Relaxed structures from a DFT study of CHCHC(CHC)CHCH adsorbed on Co(0001)

They can include metastable forms and reference structures, such as a clean host or a free molecule. Learned potentials proposed many of the starting structures, and made any amorphous part.

A slab (C7Co64H5, net moment 100.8 μB), relaxed in rev-vdW-DF2 with the first 32 atoms held:
76
Lattice="9.913 0 0 -4.9565 8.5849 0 0 0 22.5" pbc="T T F"
Co 0 1.431 6
Co 2.478 1.431 6
Co 4.957 1.431 6
Co 7.435 1.431 6
Co -1.239 3.577 6
Co 1.239 3.577 6
Co 3.717 3.577 6
Co 6.196 3.577 6
Co -2.478 5.723 6
Co 0 5.723 6
Co 2.478 5.723 6
Co 4.957 5.723 6
Co -3.717 7.87 6
Co -1.239 7.87 6
Co 1.239 7.87 6
Co 3.717 7.87 6
Co 1.239 0.715 8.001
Co 3.717 0.715 8.001
Co 6.196 0.715 8.001
Co 8.674 0.715 8.001
Co 0 2.862 8.001
Co 2.478 2.862 8.001
Co 4.957 2.862 8.001
Co 7.435 2.862 8.001
Co -1.239 5.008 8.001
Co 1.239 5.008 8.001
Co 3.717 5.008 8.001
Co 6.196 5.008 8.001
Co -2.478 7.154 8.001
Co 0 7.154 8.001
Co 2.478 7.154 8.001
Co 4.957 7.154 8.001
Co 0.004 1.432 10.032
Co 2.478 1.438 10.035
Co 4.958 1.423 10.016
Co 7.433 1.437 10.03
Co -1.244 3.579 10.049
Co 1.242 3.573 10.046
Co 3.723 3.59 10.048
Co 6.195 3.554 10.05
Co -2.464 5.712 10.018
Co 0 5.712 10.034
Co 2.492 5.718 10.048
Co 4.944 5.718 10.021
Co -3.719 7.86 10.024
Co -1.237 7.862 10.024
Co 1.238 7.858 10.031
Co 3.706 7.862 10.012
Co 3.716 0.677 11.948
Co 6.2 0.687 11.946
Co 8.677 0.686 11.945
Co 6.243 5.02 11.938
Co -2.457 7.154 11.948
Co 1.243 0.706 11.956
Co 0.012 2.837 12.002
Co 2.476 2.846 12.005
Co 4.952 2.775 12.008
Co 1.245 5.041 11.955
Co -0.001 7.139 11.97
Co 2.466 7.162 11.977
Co 4.948 7.227 12.003
Co 7.452 2.806 12.052
Co -1.212 5.022 12.063
Co 3.696 5.018 12.182
C 5.006 5.853 13.203
C 3.736 3.563 13.443
C -1.258 3.66 13.454
H 2.796 3.114 13.897
H -0.316 3.215 13.9
C 6.086 5.287 13.924
C 4.942 3.07 14.025
C 6.184 3.839 13.953
C 7.476 3.177 14.1
H -3.073 5.882 14.45
H 4.941 2.179 14.665
H 7.533 2.314 14.775

A slab (C7Co64H5, net moment 100.6 μB), relaxed in rev-vdW-DF2 with the first 32 atoms held:
76
Lattice="9.913 0 0 -4.9565 8.5849 0 0 0 22.5" pbc="T T F"
Co 0 1.431 6
Co 2.478 1.431 6
Co 4.957 1.431 6
Co 7.435 1.431 6
Co -1.239 3.577 6
Co 1.239 3.577 6
Co 3.717 3.577 6
Co 6.196 3.577 6
Co -2.478 5.723 6
Co 0 5.723 6
Co 2.478 5.723 6
Co 4.957 5.723 6
Co -3.717 7.87 6
Co -1.239 7.87 6
Co 1.239 7.87 6
Co 3.717 7.87 6
Co 1.239 0.715 8.001
Co 3.717 0.715 8.001
Co 6.196 0.715 8.001
Co 8.674 0.715 8.001
Co 0 2.862 8.001
Co 2.478 2.862 8.001
Co 4.957 2.862 8.001
Co 7.435 2.862 8.001
Co -1.239 5.008 8.001
Co 1.239 5.008 8.001
Co 3.717 5.008 8.001
Co 6.196 5.008 8.001
Co -2.478 7.154 8.001
Co 0 7.154 8.001
Co 2.478 7.154 8.001
Co 4.957 7.154 8.001
Co -0.005 1.43 10.024
Co 2.489 1.436 10.033
Co 4.972 1.425 10.037
Co 7.44 1.426 10.02
Co -1.224 3.583 10.042
Co 1.246 3.587 10.036
Co 3.717 3.575 10.034
Co 6.198 3.587 10.019
Co -2.482 5.716 10.036
Co 0.012 5.712 10.034
Co 2.475 5.713 10.041
Co 4.967 5.724 10.031
Co -3.715 7.864 10.027
Co -1.241 7.864 10.035
Co 1.251 7.872 10.027
Co 3.707 7.865 10.03
Co 1.239 0.685 11.937
Co 4.95 2.876 11.948
Co 0.041 7.169 11.949
Co 3.743 0.714 11.964
Co 8.699 0.685 12.033
Co 0.027 2.807 11.993
Co 2.507 2.836 12.006
Co 7.416 2.9 11.954
Co 3.75 5.025 11.959
Co -1.208 5.06 12.005
Co 2.478 7.118 11.977
Co -2.472 7.183 12.002
Co 4.926 7.163 11.953
Co 6.179 0.692 12.058
Co 1.252 5.018 12.076
Co 6.167 5.013 12.057
C 7.45 1.443 13.198
C 1.204 3.619 13.42
C -2.549 5.68 13.416
H 2.178 3.221 13.857
C -1.29 3.53 13.92
H -2.678 6.722 13.858
C 7.464 2.635 13.974
C 0.065 2.991 14.021
C -1.478 4.972 14.039
H 0.203 2.096 14.639
H 6.6 2.939 14.575
H -0.771 5.512 14.68

A slab (C7Co64H5, net moment 101 μB), relaxed in rev-vdW-DF2 with the first 32 atoms held:
76
Lattice="9.913 0 0 -4.9565 8.5849 0 0 0 22.5" pbc="T T F"
Co 0 1.431 6
Co 2.478 1.431 6
Co 4.957 1.431 6
Co 7.435 1.431 6
Co -1.239 3.577 6
Co 1.239 3.577 6
Co 3.717 3.577 6
Co 6.196 3.577 6
Co -2.478 5.723 6
Co 0 5.723 6
Co 2.478 5.723 6
Co 4.957 5.723 6
Co -3.717 7.87 6
Co -1.239 7.87 6
Co 1.239 7.87 6
Co 3.717 7.87 6
Co 1.239 0.715 8.001
Co 3.717 0.715 8.001
Co 6.196 0.715 8.001
Co 8.674 0.715 8.001
Co 0 2.862 8.001
Co 2.478 2.862 8.001
Co 4.957 2.862 8.001
Co 7.435 2.862 8.001
Co -1.239 5.008 8.001
Co 1.239 5.008 8.001
Co 3.717 5.008 8.001
Co 6.196 5.008 8.001
Co -2.478 7.154 8.001
Co 0 7.154 8.001
Co 2.478 7.154 8.001
Co 4.957 7.154 8.001
Co 0 1.43 10.021
Co 2.48 1.43 10.024
Co 4.961 1.427 10.023
Co 7.433 1.418 10
Co -1.233 3.586 10.031
Co 1.248 3.569 10.018
Co 3.725 3.583 10.012
Co 6.206 3.566 10.012
Co -2.461 5.727 10.049
Co -0.008 5.712 10.045
Co 4.946 5.733 10.034
Co -3.721 7.856 10.031
Co -1.234 7.866 10.038
Co 1.238 7.86 10.047
Co 3.72 7.864 10.05
Co 2.486 5.719 10.053
Co 3.724 0.76 11.95
Co 8.674 0.752 11.949
Co 4.944 2.863 11.946
Co 6.161 4.969 11.935
Co 6.202 0.736 11.954
Co 1.241 0.754 11.953
Co 7.476 2.825 12.007
Co 0.02 2.866 11.966
Co 2.493 2.879 11.96
Co 1.235 4.963 11.952
Co -2.466 7.233 12.01
Co 0.001 7.152 12.002
Co 2.468 7.163 12.009
Co 4.943 7.209 12.043
Co 3.682 5.018 12.074
Co -1.226 4.997 12.221
C 7.378 4.157 13.252
C 3.739 6.374 13.472
C -1.257 6.469 13.472
C 6.293 4.747 13.938
H 2.802 6.833 13.917
H -0.321 6.926 13.919
C 6.207 6.197 13.968
C -2.465 6.961 14.046
C 4.918 6.859 14.11
H 5.524 4.167 14.46
H -2.47 7.862 14.671
H 4.865 7.733 14.773

A slab (C7Co64H5, net moment 101.2 μB), relaxed in rev-vdW-DF2 with the first 32 atoms held:
76
Lattice="9.913 0 0 -4.9565 8.5849 0 0 0 22.5" pbc="T T F"
Co 0 1.431 6
Co 2.478 1.431 6
Co 4.957 1.431 6
Co 7.435 1.431 6
Co -1.239 3.577 6
Co 1.239 3.577 6
Co 3.717 3.577 6
Co 6.196 3.577 6
Co -2.478 5.723 6
Co 0 5.723 6
Co 2.478 5.723 6
Co 4.957 5.723 6
Co -3.717 7.87 6
Co -1.239 7.87 6
Co 1.239 7.87 6
Co 3.717 7.87 6
Co 1.239 0.715 8.001
Co 3.717 0.715 8.001
Co 6.196 0.715 8.001
Co 8.674 0.715 8.001
Co 0 2.862 8.001
Co 2.478 2.862 8.001
Co 4.957 2.862 8.001
Co 7.435 2.862 8.001
Co -1.239 5.008 8.001
Co 1.239 5.008 8.001
Co 3.717 5.008 8.001
Co 6.196 5.008 8.001
Co -2.478 7.154 8.001
Co 0 7.154 8.001
Co 2.478 7.154 8.001
Co 4.957 7.154 8.001
Co 0 1.423 10.026
Co 2.485 1.43 10.026
Co 4.964 1.425 10.019
Co 7.436 1.418 10.024
Co -1.233 3.562 10.002
Co 1.239 3.588 10.042
Co 3.716 3.588 10.033
Co 6.203 3.586 10.022
Co -2.486 5.727 10.044
Co 0.009 5.729 10.037
Co 2.478 5.722 10.045
Co -3.727 7.855 10.031
Co -1.222 7.857 10.038
Co 1.233 7.856 10.045
Co 3.721 7.856 10.046
Co 4.959 5.73 10.054
Co 1.21 0.727 11.948
Co 4.963 2.845 11.934
Co 7.437 2.828 11.935
Co -1.27 4.933 11.939
Co 6.225 0.718 11.961
Co 8.678 0.697 11.973
Co 3.721 0.768 11.978
Co 0.006 2.836 11.952
Co 2.47 2.874 11.958
Co 3.7 4.993 12.021
Co 6.181 4.956 12.038
Co -2.511 7.21 11.987
Co 2.472 7.176 11.969
Co 1.254 4.986 12.072
Co 4.948 7.166 12.088
Co 0.029 7.167 12.196
C -0.045 5.625 13.251
C -1.203 7.989 13.408
C 5.024 5.788 13.473
H 3.899 0.466 13.814
H 4.071 5.376 13.924
C -1.161 5.098 13.958
C -2.408 5.875 13.961
C -2.311 7.318 13.995
C 6.196 5.243 14.095
H -1.12 4.165 14.53
H -3.067 7.859 14.573
H 6.113 4.361 14.742
